Relaxed point defects in SrGeZn (P63/mmc)

Each is one defect in a periodic cell, named by the atoms that it adds and removes. Nearby atoms may have rearranged, and its site needn't be the most stable one. Unless it was free, the lattice is the bulk crystal's, which may come from another functional.

One Sr vacancy (Ge28Sr27Zn28), relaxed in r2SCAN:
83
Lattice="-8.6174 -7.4628 0 10.7717 -3.7314 0 0 0 18.3388" pbc="T T T"
Sr -4.301 -7.462 0.008
Sr -0.004 -7.457 0.008
Sr 4.312 -7.464 0.001
Sr -2.158 -3.738 0.008
Sr 2.152 -3.733 0.001
Sr 6.463 -3.728 0.001
Sr 0 0 0.016
Ge 2.156 -8.677 2.172
Ge 8.591 -4.989 2.172
Ge 2.179 -1.26 2.172
Zn 0.054 -9.98 2.302
Ge -2.136 -8.712 2.296
Zn -6.515 -6.251 2.302
Zn -2.154 -6.219 2.339
Zn 2.148 -6.21 2.28
Zn 6.458 -6.229 2.28
Ge -4.322 -4.988 2.296
Ge -0.005 -4.957 2.296
Ge 4.309 -4.975 2.284
Zn 4.319 -2.487 2.28
Zn -0.002 -2.426 2.302
Sr -4.379 -7.473 4.585
Sr 0.044 -7.519 4.585
Sr 4.271 -7.509 4.585
Sr -2.128 -3.665 4.585
Sr 2.133 -3.676 4.585
Sr 6.522 -3.74 4.585
Zn -2.154 -6.219 6.83
Zn 0.054 -9.98 6.868
Ge -2.136 -8.712 6.874
Zn -6.515 -6.251 6.868
Zn 2.148 -6.21 6.889
Zn 6.458 -6.229 6.889
Ge -4.322 -4.988 6.874
Ge -0.005 -4.957 6.874
Ge 4.309 -4.975 6.886
Zn 4.319 -2.487 6.889
Zn -0.002 -2.426 6.868
Ge 2.156 -8.677 6.997
Ge 8.591 -4.989 6.997
Ge 2.179 -1.26 6.997
Sr -4.301 -7.462 9.162
Sr -0.004 -7.457 9.162
Sr 4.312 -7.464 9.169
Sr -2.158 -3.738 9.162
Sr 2.152 -3.733 9.169
Sr 6.463 -3.728 9.169
Sr 0 0 9.153
Ge 0 -9.95 11.444
Zn 2.154 -8.706 11.449
Ge -6.462 -6.219 11.444
Ge -2.154 -6.219 11.439
Ge 2.153 -6.215 11.448
Ge 6.46 -6.222 11.448
Zn 8.617 -4.976 11.449
Ge -0.001 -2.488 11.444
Ge 4.312 -2.489 11.448
Zn 2.155 -1.244 11.449
Zn -2.153 -8.708 11.461
Zn -4.311 -4.976 11.461
Zn 0 -4.973 11.461
Zn 4.309 -4.975 11.458
Sr -4.31 -7.465 13.754
Sr 0.003 -7.463 13.754
Sr 4.304 -7.463 13.754
Sr -2.155 -3.729 13.754
Sr 2.156 -3.727 13.754
Sr 6.466 -3.735 13.754
Sr 0 0 13.754
Zn -2.153 -8.708 16.047
Zn -4.311 -4.976 16.047
Zn 0 -4.973 16.047
Ge 0 -9.95 16.064
Zn 2.154 -8.706 16.059
Ge -6.462 -6.219 16.064
Ge -2.154 -6.219 16.069
Ge 2.153 -6.215 16.06
Ge 6.46 -6.222 16.06
Zn 4.309 -4.975 16.05
Zn 8.617 -4.976 16.059
Ge -0.001 -2.488 16.064
Ge 4.312 -2.489 16.06
Zn 2.155 -1.244 16.059

One Zn vacancy (Ge28Sr28Zn27), relaxed in r2SCAN:
83
Lattice="-8.6174 -7.4628 0 10.7717 -3.7314 0 0 0 18.3388" pbc="T T T"
Sr 0 -7.462 -0.002
Sr 4.31 -7.464 -0.002
Sr -0.001 0 -0.002
Zn 0 -9.95 2.294
Ge -2.155 -8.706 2.265
Ge 2.154 -8.707 2.282
Zn -6.463 -6.22 2.294
Zn -2.155 -6.219 2.29
Zn 2.155 -6.219 2.294
Zn 6.463 -6.219 2.29
Ge -4.308 -4.976 2.265
Ge 0 -4.974 2.265
Ge 4.309 -4.975 2.265
Ge 8.617 -4.976 2.265
Zn 0 -2.488 2.29
Zn 4.309 -2.488 2.292
Ge 2.154 -1.244 2.265
Sr -4.308 -7.46 4.594
Sr 0 -7.462 4.596
Sr 4.309 -7.463 4.596
Sr -2.154 -3.731 4.595
Sr 2.152 -3.732 4.594
Sr 6.465 -3.733 4.594
Sr -0.001 0 4.596
Zn 0.001 -9.951 6.898
Ge -2.148 -8.705 6.902
Ge 2.154 -8.707 6.923
Zn -6.463 -6.218 6.898
Zn -2.143 -6.222 6.901
Zn 2.153 -6.219 6.898
Zn 6.455 -6.228 6.901
Ge -4.31 -4.975 6.908
Ge 0.001 -4.977 6.908
Ge 4.307 -4.982 6.902
Ge 8.618 -4.974 6.908
Zn -0.003 -2.476 6.901
Zn 4.309 -2.488 6.878
Ge 2.15 -1.239 6.902
Sr -4.291 -7.464 9.164
Sr -2.154 -3.731 9.175
Sr 2.147 -3.716 9.164
Sr 6.453 -3.746 9.164
Sr 2.15 -11.118 9.255
Sr 0.068 -7.497 9.255
Sr 4.245 -7.505 9.255
Ge -2.13 -6.22 11.43
Ge 6.45 -6.24 11.43
Ge -0.012 -2.466 11.43
Ge 4.309 -2.488 11.426
Ge -0.044 -9.97 11.451
Zn -2.158 -8.721 11.46
Ge -6.424 -6.247 11.451
Ge 2.159 -6.171 11.451
Zn -4.299 -5.015 11.459
Zn 4.298 -4.965 11.46
Zn 8.578 -4.964 11.459
Zn 0.03 -4.947 11.459
Zn 2.169 -1.24 11.46
Sr 2.151 -11.122 13.666
Sr 0.065 -7.496 13.666
Sr 4.248 -7.502 13.666
Sr -2.154 -3.731 13.744
Sr -4.292 -7.465 13.759
Sr 2.148 -3.715 13.759
Sr 6.452 -3.745 13.759
Zn -2.144 -8.703 16.035
Zn 2.154 -8.707 16.049
Zn -4.314 -4.972 16.031
Zn 0 -4.982 16.031
Zn 4.307 -4.986 16.035
Zn 8.623 -4.972 16.031
Zn 2.146 -1.237 16.035
Ge 0.007 -9.947 16.071
Ge -6.469 -6.214 16.071
Ge -2.149 -6.22 16.058
Ge 2.154 -6.227 16.071
Ge 6.46 -6.223 16.058
Ge -0.002 -2.483 16.058
Ge 4.309 -2.488 16.07
Sr -4.311 -7.463 18.329
Sr -2.154 -3.731 18.329
Sr 2.155 -3.733 18.329
Sr 6.464 -3.73 18.329

One Ge vacancy (Ge27Sr28Zn28), relaxed in r2SCAN:
83
Lattice="-8.6174 -7.4628 0 10.7717 -3.7314 0 0 0 18.3388" pbc="T T T"
Zn -0.092 -10.013 2.312
Ge -2.156 -8.699 2.261
Zn -6.363 -6.268 2.312
Zn -2.184 -6.227 2.306
Zn 6.471 -6.189 2.306
Zn 2.146 -6.108 2.312
Ge -0.034 -4.995 2.26
Ge 4.316 -4.978 2.261
Ge 8.651 -4.995 2.26
Ge -4.308 -4.936 2.26
Zn 0.022 -2.51 2.306
Zn 4.309 -2.488 2.307
Ge 2.148 -1.249 2.261
Sr -4.295 -7.469 4.644
Sr -0.037 -7.443 4.612
Sr 4.344 -7.44 4.612
Sr -2.154 -3.731 4.628
Sr 2.153 -3.717 4.644
Sr 6.451 -3.74 4.644
Sr 0.002 -0.042 4.612
Zn -0.002 -9.952 6.848
Ge 2.154 -8.707 6.793
Zn -6.46 -6.22 6.848
Zn 2.154 -6.216 6.848
Ge -2.154 -8.705 6.919
Zn -2.156 -6.216 6.885
Zn 6.467 -6.219 6.885
Ge -4.309 -4.973 6.919
Ge -0.002 -4.977 6.919
Ge 4.31 -4.976 6.919
Ge 8.62 -4.976 6.919
Zn -0.002 -2.491 6.885
Zn 4.309 -2.488 6.894
Ge 2.153 -1.244 6.919
Sr -8.616 -7.462 9.168
Sr -4.313 -7.459 9.179
Sr 0 -7.464 9.168
Sr 4.307 -7.462 9.168
Sr -2.154 -3.731 9.183
Sr 2.153 -3.737 9.179
Sr 6.468 -3.73 9.179
Ge 0.002 -9.949 11.436
Ge -6.465 -6.218 11.436
Ge -2.154 -6.22 11.435
Ge 2.154 -6.221 11.436
Ge 6.462 -6.219 11.435
Ge 0.001 -2.487 11.435
Ge 4.309 -2.488 11.432
Zn -2.154 -8.706 11.467
Zn 2.154 -8.707 11.465
Zn -4.309 -4.974 11.468
Zn -0.001 -4.977 11.468
Zn 4.309 -4.976 11.467
Zn 8.619 -4.975 11.468
Zn 2.154 -1.244 11.467
Sr 2.154 -11.188 13.747
Sr -4.307 -7.463 13.741
Sr 0.005 -7.466 13.747
Sr 4.304 -7.466 13.747
Sr -2.154 -3.731 13.74
Sr 2.153 -3.73 13.741
Sr 6.462 -3.733 13.741
Zn -2.152 -8.707 16.023
Zn -4.308 -4.975 16.027
Zn -0.001 -4.975 16.027
Zn 4.307 -4.977 16.023
Zn 8.618 -4.976 16.027
Zn 2.154 -1.242 16.023
Ge 0.005 -9.948 16.102
Zn 2.154 -8.707 16.068
Ge -6.467 -6.216 16.102
Ge -2.153 -6.218 16.063
Ge 2.154 -6.224 16.102
Ge 6.463 -6.22 16.063
Ge -0.001 -2.487 16.063
Ge 4.309 -2.488 16.053
Sr -4.296 -7.469 18.286
Sr -0.033 -7.447 18.319
Sr 4.339 -7.442 18.319
Sr -2.154 -3.731 18.301
Sr 2.154 -3.717 18.286
Sr 6.451 -3.739 18.286
Sr 0.003 -0.037 18.319
